Relaxed crystal structures

Tl2PdBr6 (Fm-3m), relaxed in r2SCAN+rVV10:
{"group": "Fm-3m", "cell": {"a": 10.16}, "sites": [["Tl", "8c", 0.25, 0.25, 0.25], ["Pd", "4a", 0, 0, 0], ["Br", "24e", 0.2435, 0, 0]]}

Tl2CuRhBr6 (Fm-3m), relaxed in r2SCAN+rVV10:
{"group": "Fm-3m", "cell": {"a": 10.16}, "sites": [["Tl", "8c", 0.25, 0.25, 0.25], ["Rh", "4a", 0, 0, 0], ["Cu", "4b", 0.5, 0.5, 0.5], ["Br", "24e", 0.2468, 0, 0]]}

Tl2CuRhBr6 (R-3), relaxed in r2SCAN+rVV10:
{"group": "R-3", "cell": {"a": 7.233, "c": 17.285}, "sites": [["Tl", "6c", 0, 0, 0.2487], ["Cu", "3a", 0, 0, 0], ["Rh", "3b", 0, 0, 0.5], ["Br", "18f", 0.007, 0.4589, 0.2497]]}

K2CuRhBr6 (R-3), no spin, relaxed in r2SCAN+rVV10:
{"group": "R-3", "cell": {"a": 7.239, "c": 17.193}, "sites": [["K", "6c", 0, 0, 0.2488], ["Cu", "3a", 0, 0, 0], ["Rh", "3b", 0, 0, 0.5], ["Br", "18f", 0.0069, 0.4493, 0.2496]]}

Tl2CuRhBr6 (I4/m), no spin, relaxed in r2SCAN+rVV10:
{"group": "I4/m", "cell": {"a": 6.914, "c": 11.004}, "sites": [["Tl", "4d", 0, 0.5, 0.25], ["Cu", "2a", 0, 0, 0], ["Rh", "2b", 0, 0, 0.5], ["Br", "4e", 0, 0, 0.2709], ["Br", "8h", 0.1923, 0.304, 0]]}

Tl2PdBr5Cl (I4mm), relaxed in r2SCAN+rVV10:
{"group": "I4mm", "cell": {"a": 7.159, "c": 10.013}, "sites": [["Tl", "4b", 0, 0.5, 0.25], ["Pd", "2a", 0, 0, -0.0024], ["Br", "2a", 0, 0, 0.2428], ["Cl", "2a", 0, 0, 0.7634], ["Br", "8c", 0.2444, 0.2444, 0.9989]]}

TlAuBr4 (C2/m), relaxed in r2SCAN+rVV10:
{"group": "C2/m", "cell": {"a": 12.573, "b": 4.293, "c": 7.463, "beta": 109.53}, "sites": [["Au", "2a", 0, 0, 0], ["Tl", "2d", 0, 0.5, 0.5], ["Br", "4i", 0.1522, 0, 0.3093], ["Br", "4i", 0.1395, 0, 0.8375]]}

Tl2TeBr6 (Fm-3m), relaxed in r2SCAN+rVV10:
{"group": "Fm-3m", "cell": {"a": 10.538}, "sites": [["Tl", "8c", 0.25, 0.25, 0.25], ["Te", "4a", 0, 0, 0], ["Br", "24e", 0.2557, 0, 0]]}

Tl2PdBr5Cl (Cm), relaxed in r2SCAN+rVV10:
{"group": "Cm", "cell": {"a": 10.068, "b": 10.348, "c": 7.034, "beta": 135.56}, "sites": [["Tl", "4b", 0.5, 0.2421, 0.502], ["Pd", "2a", -0.0084, 0, -0.0009], ["Br", "2a", 0.2649, 0, 0.4955], ["Cl", "2a", 0.7301, 0, 0.5252], ["Br", "2a", 0.211, 0, 0.9484], ["Br", "2a", 0.7743, 0, 0.0547], ["Br", "4b", -0.0062, 0.2396, 0.0008]]}

Tl2PdBr5Cl (Cm), relaxed in r2SCAN+rVV10:
{"group": "Cm", "cell": {"a": 12.408, "b": 7.061, "c": 6.267, "beta": 69.24}, "sites": [["Pd", "2a", 0, 0, 0], ["Tl", "2a", 0.6429, 0, 0.1957], ["Tl", "2a", 0.3672, 0, 0.7938], ["Br", "2a", 0.1245, 0, 0.2288], ["Br", "4b", 0.8775, 0.2476, 0.2512], ["Cl", "2a", 0.878, 0, 0.7864], ["Br", "4b", 0.1243, 0.2473, 0.7503]]}

Tl2PdBr5Cl (I4), relaxed in r2SCAN+rVV10:
{"group": "I4", "cell": {"a": 7.146, "c": 10.047}, "sites": [["Tl", "4b", 0, 0.5, 0.252], ["Pd", "2a", 0, 0, -0.0002], ["Br", "2a", 0, 0, 0.2442], ["Cl", "2a", 0, 0, 0.7663], ["Br", "8c", 0.2524, 0.237, 0.0011]]}

Tl2PdBr5Cl (Cm), relaxed in r2SCAN+rVV10:
{"group": "Cm", "cell": {"a": 9.845, "b": 10.354, "c": 7.032, "beta": 134.27}, "sites": [["Tl", "4b", 0, 0.242, 0], ["Pd", "2a", 0.4915, 0, 0.4858], ["Br", "2a", 0.2745, 0, 0.9959], ["Br", "2a", 0.7106, 0, 0.9753], ["Br", "2a", 0.7651, 0, 0.5364], ["Br", "4b", 0.4937, 0.2394, 0.4886], ["Cl", "2a", 0.2298, 0, 0.4366]]}
